Relaxed point defects in Ti3N2 (R-3c)

Each is one defect in a periodic cell, named by the atoms that it adds and removes. Nearby atoms may have rearranged, and its site needn't be the most stable one. Unless it was free, the lattice is the bulk crystal's, which may come from another functional.

One interstitial F atom (FN32Ti48), relaxed in r2SCAN with the lattice free:
81
Lattice="5.1664 8.9485 0 0 -17.8971 0 0 -29.8284 -9.6686" pbc="T T T"
N 0.008 -44.736 -9.572
N 2.584 -40.271 -9.649
N 0.005 -35.808 -9.572
N 2.573 -31.321 -9.572
Ti 0.79 -40.314 -8.561
Ti 3.519 -23.907 -8.561
Ti 3.444 -20.799 -8.561
Ti 0.923 -37.288 -8.461
Ti 3.432 -35.84 -8.457
Ti 0.831 -34.273 -8.457
Ti 3.489 -32.804 -8.457
Ti 0.832 -31.376 -8.461
Ti 3.417 -29.79 -8.461
Ti 0.912 -28.336 -8.461
Ti 3.424 -26.893 -8.461
Ti 0.831 -25.304 -8.461
N 0.041 -38.791 -7.355
N 2.584 -34.305 -7.361
N 2.574 -25.317 -7.355
N 5.138 -20.911 -7.355
F 2.584 -22.374 -7.257
N 2.584 -28.34 -7.154
N 5.128 -23.854 -7.16
N 0.03 -23.837 -7.16
N 2.594 -19.431 -7.16
Ti 1.751 -32.855 -6.054
Ti 1.679 -29.842 -6.057
Ti 4.337 -28.373 -6.057
Ti 1.736 -26.805 -6.057
Ti 4.245 -25.358 -6.054
Ti 4.338 -19.444 -6.054
Ti 1.745 -17.855 -6.054
Ti 4.257 -16.412 -6.054
Ti 4.337 -13.372 -6.054
Ti 1.724 -23.949 -5.954
Ti 4.379 -22.331 -5.954
Ti 1.65 -20.842 -5.954
N 2.584 -22.374 -4.866
N 5.16 -17.909 -4.943
N 2.596 -13.427 -4.943
N 5.163 -8.941 -4.943
N 0.013 -29.827 -4.726
N 2.582 -25.369 -4.726
N 2.584 -16.408 -4.749
N 5.158 -11.926 -4.726
Ti 0.825 -25.411 -3.619
Ti 0.914 -22.377 -3.604
Ti 3.417 -20.926 -3.604
Ti 0.834 -19.333 -3.619
Ti 3.491 -17.898 -3.635
Ti 0.841 -16.449 -3.635
Ti 3.421 -14.878 -3.635
Ti 0.927 -13.431 -3.619
Ti 3.425 -11.981 -3.64
Ti 0.832 -10.402 -3.64
Ti 3.496 -8.946 -3.64
Ti 3.422 -5.922 -3.604
N 2.584 -10.443 -2.554
N 2.577 -19.385 -2.519
N 0.01 -14.914 -2.519
N 5.166 -14.926 -2.519
N 0.003 -17.891 -2.327
N 2.591 -13.432 -2.327
N 2.584 -4.477 -2.292
N 5.159 -0.006 -2.327
Ti 1.748 -17.939 -1.211
Ti 1.677 -14.919 -1.211
Ti 4.335 -13.484 -1.227
Ti 1.751 -11.891 -1.242
Ti 4.255 -10.44 -1.242
Ti 1.747 -8.997 -1.242
Ti 4.343 -7.406 -1.227
Ti 1.673 -5.974 -1.206
Ti 4.336 -4.518 -1.206
Ti 1.744 -2.939 -1.206
Ti 4.242 -1.489 -1.227
Ti 4.328 1.529 -1.211
N 2.587 -7.447 -0.121
N 0.01 -2.994 -0.121
N 5.155 -2.989 -0.121
N 2.584 1.489 -0.098
